Relaxed surfaces of Hf5In5Ru8 (Cmmm)

Miller indices refer to the conventional cell with roughly a = 29.5 Å, b = 4.6 Å, c = 4.6 Å. A slab's termination, or an adsorbate's site, needn't be the most stable one. Unless it was free, the lattice is the bulk crystal's, which may come from another functional.

A (100) slab (Hf5In5Ru8), relaxed in r2SCAN:
18
Lattice="4.5942 0 0 0 4.5931 0 0 0 27.6775" pbc="T T F"
In 0 0 7.483
In 2.297 2.297 7.515
Ru 2.297 0 9.052
Ru 0 2.297 9.052
Hf 0 0 10.619
Hf 2.297 2.297 10.68
Ru 2.297 0 12.201
Ru 0 2.297 12.201
Hf 0 0 13.839
In 2.297 2.297 13.839
Ru 2.297 0 15.476
Ru 0 2.297 15.476
Hf 2.297 2.297 16.997
Hf 0 0 17.058
Ru 2.297 0 18.625
Ru 0 2.297 18.626
In 0 0 20.194
In 2.297 2.297 20.163
